Relaxed structures from a DFT study of C2H4 adsorbed on Sc/Si-terminated ScSi(010) (axes c < a < b)

They can include metastable forms and reference structures, such as a clean host or a free molecule. Learned potentials proposed many of the starting structures, and made any amorphous part.

A slab (C2H4Sc32Si32), relaxed in rev-vdW-DF2 with the first 32 atoms held:
70
Lattice="10.8048 0 0 -0.896 10.7675 0 0 0 25" pbc="T T F"
Sc 0.619 0.673 6
Sc 6.022 0.673 6
Sc 3.096 3.365 6
Sc 8.499 3.365 6
Sc 0.171 6.057 6
Sc 5.574 6.057 6
Sc 2.648 8.749 6
Sc 8.051 8.749 6
Si 3.321 0.673 6.562
Si 8.723 0.673 6.562
Si 0.395 3.365 6.562
Si 5.798 3.365 6.562
Si 2.873 6.057 6.562
Si 8.275 6.057 6.562
Si -0.053 8.749 6.562
Si 5.35 8.749 6.562
Si 4.559 2.019 8.182
Si 9.961 2.019 8.182
Si 1.634 4.711 8.182
Si 7.036 4.711 8.182
Si 4.111 7.403 8.182
Si 9.514 7.403 8.182
Si 1.186 10.095 8.182
Si 6.588 10.095 8.182
Sc 1.858 2.019 8.744
Sc 7.26 2.019 8.744
Sc 4.335 4.711 8.744
Sc 9.738 4.711 8.744
Sc 1.41 7.403 8.744
Sc 6.812 7.403 8.744
Sc 3.887 10.095 8.744
Sc 9.289 10.095 8.744
Sc 9.975 2.005 10.924
Sc 1.631 4.708 10.935
Sc 7.034 4.709 10.94
Sc 4.096 7.415 10.924
Sc 9.504 7.393 10.95
Sc 1.184 10.092 10.938
Sc 6.586 10.091 10.935
Sc 4.57 2.031 10.959
Si 1.876 2.019 11.505
Si 7.264 2.012 11.496
Si 4.328 4.714 11.496
Si 9.739 4.706 11.496
Si 1.388 7.398 11.503
Si 6.808 7.404 11.496
Si 3.885 10.112 11.505
Si 9.286 10.073 11.503
Si 8.55 3.315 13.069
Si 5.52 6.104 13.068
Si 0.63 0.658 13.16
Si 6.027 0.702 13.173
Si 3.124 3.373 13.173
Si 0.133 6.045 13.159
Si 8.042 8.71 13.159
Si 2.632 8.758 13.16
Sc 8.737 0.648 13.569
Sc 3.326 0.68 13.599
Sc 0.414 3.349 13.574
Sc 2.846 6.069 13.569
Sc -0.068 8.733 13.6
Sc 5.332 8.766 13.574
Sc 5.92 3.499 13.749
Sc 8.122 5.891 13.859
C 6.878 4.541 15.527
H 7.153 3.479 15.745
H 5.793 4.715 15.738
C 7.79 5.545 16.087
H 8.67 5.173 16.623
H 7.331 6.398 16.6

A slab (C2H4Sc32Si32), relaxed in rev-vdW-DF2 with the first 32 atoms held:
70
Lattice="10.8048 0 0 -0.896 10.7675 0 0 0 25" pbc="T T F"
Sc 0.619 0.673 6
Sc 6.022 0.673 6
Sc 3.096 3.365 6
Sc 8.499 3.365 6
Sc 0.171 6.057 6
Sc 5.574 6.057 6
Sc 2.648 8.749 6
Sc 8.051 8.749 6
Si 3.321 0.673 6.562
Si 8.723 0.673 6.562
Si 0.395 3.365 6.562
Si 5.798 3.365 6.562
Si 2.873 6.057 6.562
Si 8.275 6.057 6.562
Si -0.053 8.749 6.562
Si 5.35 8.749 6.562
Si 4.559 2.019 8.182
Si 9.961 2.019 8.182
Si 1.634 4.711 8.182
Si 7.036 4.711 8.182
Si 4.111 7.403 8.182
Si 9.514 7.403 8.182
Si 1.186 10.095 8.182
Si 6.588 10.095 8.182
Sc 1.858 2.019 8.744
Sc 7.26 2.019 8.744
Sc 4.335 4.711 8.744
Sc 9.738 4.711 8.744
Sc 1.41 7.403 8.744
Sc 6.812 7.403 8.744
Sc 3.887 10.095 8.744
Sc 9.289 10.095 8.744
Sc 4.56 2.016 10.937
Sc 9.964 2.022 10.95
Sc 7.035 4.714 10.937
Sc 4.107 7.399 10.941
Sc 9.51 7.404 10.937
Sc 1.189 10.093 10.937
Sc 6.592 10.098 10.941
Sc 1.631 4.708 10.95
Si 1.858 2.018 11.506
Si 7.264 2.025 11.495
Si 4.331 4.705 11.495
Si 9.737 4.711 11.506
Si 1.405 7.398 11.495
Si 6.809 7.406 11.495
Si 3.89 10.092 11.495
Si 9.295 10.099 11.495
Si 0.625 0.67 13.147
Si 3.098 3.359 13.148
Si 8.495 3.37 13.147
Si 0.166 6.058 13.149
Si 6.031 0.674 13.159
Si 5.565 6.056 13.159
Si 2.648 8.74 13.159
Si 8.051 8.758 13.159
Sc 3.332 0.662 13.568
Sc 8.739 0.69 13.584
Sc 5.797 3.365 13.568
Sc 2.858 6.041 13.584
Sc 8.263 6.068 13.568
Sc -0.053 8.748 13.568
Sc 5.35 8.749 13.577
Sc 0.393 3.363 13.686
C -0.084 2.831 16.228
C 0.824 3.854 16.235
H 0.235 1.789 16.291
H 9.649 3.026 16.29
H 1.896 3.659 16.305
H 0.504 4.895 16.302

A slab (C2H4Sc32Si32), relaxed in rev-vdW-DF2 with the first 32 atoms held:
70
Lattice="10.8048 0 0 -0.896 10.7675 0 0 0 25" pbc="T T F"
Sc 0.619 0.673 6
Sc 6.022 0.673 6
Sc 3.096 3.365 6
Sc 8.499 3.365 6
Sc 0.171 6.057 6
Sc 5.574 6.057 6
Sc 2.648 8.749 6
Sc 8.051 8.749 6
Si 3.321 0.673 6.562
Si 8.723 0.673 6.562
Si 0.395 3.365 6.562
Si 5.798 3.365 6.562
Si 2.873 6.057 6.562
Si 8.275 6.057 6.562
Si -0.053 8.749 6.562
Si 5.35 8.749 6.562
Si 4.559 2.019 8.182
Si 9.961 2.019 8.182
Si 1.634 4.711 8.182
Si 7.036 4.711 8.182
Si 4.111 7.403 8.182
Si 9.514 7.403 8.182
Si 1.186 10.095 8.182
Si 6.588 10.095 8.182
Sc 1.858 2.019 8.744
Sc 7.26 2.019 8.744
Sc 4.335 4.711 8.744
Sc 9.738 4.711 8.744
Sc 1.41 7.403 8.744
Sc 6.812 7.403 8.744
Sc 3.887 10.095 8.744
Sc 9.289 10.095 8.744
Sc 4.563 2.023 10.941
Sc 9.965 2.018 10.937
Sc 1.635 4.708 10.937
Sc 7.039 4.713 10.95
Sc 4.109 7.406 10.937
Sc 9.511 7.4 10.95
Sc 1.182 10.091 10.941
Sc 6.585 10.095 10.937
Si 1.861 2.016 11.495
Si 7.265 2.023 11.495
Si 4.339 4.716 11.495
Si 9.737 4.71 11.506
Si 1.406 7.397 11.495
Si 6.812 7.403 11.506
Si 3.884 10.098 11.495
Si 9.284 10.09 11.495
Si 8.504 3.362 13.147
Si 0.173 6.051 13.148
Si 5.57 6.062 13.147
Si 8.045 8.75 13.148
Si 0.619 0.664 13.159
Si 6.022 0.682 13.159
Si 3.105 3.366 13.159
Si 2.639 8.748 13.159
Sc 3.32 0.673 13.577
Sc 8.723 0.672 13.568
Sc 0.407 3.354 13.568
Sc 5.813 3.382 13.584
Sc 2.872 6.057 13.568
Sc -0.068 8.732 13.584
Sc 5.338 8.759 13.568
Sc 8.273 6.055 13.686
C 7.799 5.533 16.23
C 8.718 6.546 16.234
H 8.108 4.488 16.294
H 6.729 5.738 16.294
H 9.788 6.341 16.301
H 8.409 7.591 16.301

A slab (C2H4Sc32Si32), relaxed in rev-vdW-DF2 with the first 32 atoms held:
70
Lattice="10.8048 0 0 -0.896 10.7675 0 0 0 25" pbc="T T F"
Sc 0.619 0.673 6
Sc 6.022 0.673 6
Sc 3.096 3.365 6
Sc 8.499 3.365 6
Sc 0.171 6.057 6
Sc 5.574 6.057 6
Sc 2.648 8.749 6
Sc 8.051 8.749 6
Si 3.321 0.673 6.562
Si 8.723 0.673 6.562
Si 0.395 3.365 6.562
Si 5.798 3.365 6.562
Si 2.873 6.057 6.562
Si 8.275 6.057 6.562
Si -0.053 8.749 6.562
Si 5.35 8.749 6.562
Si 4.559 2.019 8.182
Si 9.961 2.019 8.182
Si 1.634 4.711 8.182
Si 7.036 4.711 8.182
Si 4.111 7.403 8.182
Si 9.514 7.403 8.182
Si 1.186 10.095 8.182
Si 6.588 10.095 8.182
Sc 1.858 2.019 8.744
Sc 7.26 2.019 8.744
Sc 4.335 4.711 8.744
Sc 9.738 4.711 8.744
Sc 1.41 7.403 8.744
Sc 6.812 7.403 8.744
Sc 3.887 10.095 8.744
Sc 9.289 10.095 8.744
Sc 4.563 1.983 10.94
Sc 9.96 2.051 10.935
Sc 1.601 4.709 10.935
Sc 7.022 4.709 10.937
Sc 4.101 7.386 10.932
Sc 9.514 7.417 10.937
Sc 1.222 10.094 10.94
Sc 6.604 10.106 10.933
Si 1.86 2.017 11.485
Si 7.261 2.021 11.51
Si 4.312 4.685 11.454
Si 9.71 4.736 11.534
Si 1.407 7.402 11.51
Si 6.806 7.408 11.499
Si 3.92 10.065 11.541
Si 9.313 10.119 11.455
Si 0.628 0.68 13.144
Si 3.09 3.356 13.144
Si 5.505 5.988 13.067
Si 8.114 8.823 13.068
Si 6.038 0.644 13.19
Si 8.485 3.4 13.173
Si 0.135 6.068 13.173
Si 2.679 8.734 13.189
Sc 3.316 0.677 13.582
Sc 8.743 0.698 13.569
Sc 0.404 3.357 13.577
Sc 5.782 3.353 13.572
Sc 2.849 6.035 13.569
Sc -0.042 8.765 13.572
Sc 5.462 8.645 13.714
Sc 8.128 6.191 13.794
C 6.641 7.561 15.418
H 5.574 7.286 15.6
H 6.833 8.645 15.604
C 7.616 6.656 15.991
H 7.242 5.755 16.49
H 8.48 7.094 16.503
